Relaxed crystal structures

KSrDyWO6 (F-43m), relaxed in r2SCAN+rVV10:
{"group": "F-43m", "cell": {"a": 8.253}, "sites": [["K", "4a", 0, 0, 0], ["Sr", "4b", 0.5, 0.5, 0.5], ["Dy", "4c", 0.25, 0.25, 0.25], ["W", "4d", 0.75, 0.75, 0.75], ["O", "24g", 0.518, 0.25, 0.25]]}

GePN3 (P21), relaxed in r2SCAN+rVV10:
{"group": "P2_1", "cell": {"a": 5.324, "b": 4.748, "c": 5.367, "beta": 119.42}, "sites": [["Ge", "2a", 0.1801, 0, 0.1941], ["P", "2a", 0.4946, 0.5108, 0.1588], ["N", "2a", 0.1754, 0.6315, 0.0862], ["N", "2a", 0.261, 0.0955, 0.5396], ["N", "2a", 0.432, 0.167, 0.0798]]}

Er(OH)Se (P21/m), relaxed in r2SCAN+rVV10:
{"group": "P2_1/m", "cell": {"a": 5.625, "b": 3.936, "c": 6.326, "beta": 114.33}, "sites": [["Er", "2e", 0.1461, 0.25, 0.2783], ["O", "2e", 0.8318, 0.25, 0.9039], ["H", "2e", 0.6542, 0.25, 0.8938], ["Se", "2e", 0.6847, 0.25, 0.35]]}

BiIn3S6 (P21/m), relaxed in r2SCAN+rVV10:
{"group": "P2_1/m", "cell": {"a": 10.711, "b": 3.869, "c": 12.47, "beta": 116.81}, "sites": [["Bi", "2e", 0.1004, 0.25, 0.4104], ["In", "2e", 0.2775, 0.25, 0.7884], ["In", "2e", 0.4703, 0.25, 0.3624], ["In", "2e", 0.8807, 0.25, 0.0341], ["S", "2e", 0.0267, 0.25, 0.763], ["S", "2e", 0.1518, 0.25, 0.1072], ["S", "2e", 0.4869, 0.25, 0.7484], ["S", "2e", 0.6606, 0.25, 0.5795], ["S", "2e", 0.664, 0.25, 0.0651], ["S", "2e", 0.8494, 0.25, 0.4053]]}

Li4Hf3S8 (R-3m), relaxed in r2SCAN+rVV10:
{"group": "R-3m", "cell": {"a": 7.326, "c": 19.145}, "sites": [["Li", "3a", 0, 0, 0], ["Li", "3b", 0, 0, 0.5], ["Li", "6c", 0, 0, 0.3653], ["Hf", "9d", 0.5, 0, 0.5], ["S", "6c", 0, 0, 0.2415], ["S", "18h", 0.1615, 0.8385, 0.0912]]}

Li4Hf3S8 (R-3m), relaxed in r2SCAN+rVV10:
{"group": "R-3m", "cell": {"a": 7.306, "c": 17.915}, "sites": [["Li", "3a", 0, 0, 0], ["Li", "9e", 0.5, 0, 0], ["Hf", "9d", 0.5, 0, 0.5], ["S", "6c", 0, 0, 0.2499], ["S", "18h", 0.1621, 0.8379, 0.0877]]}

Li2CdCl4 (Imma), relaxed in r2SCAN+rVV10:
{"group": "Imma", "cell": {"a": 7.377, "b": 7.619, "c": 10.484}, "sites": [["Li", "4c", 0.25, 0.25, 0.25], ["Li", "4e", 0, 0.25, 0.6413], ["Cd", "4a", 0, 0, 0], ["Cl", "8h", 0, 0.0177, 0.2461], ["Cl", "8i", 0.2485, 0.25, 0.0036]]}
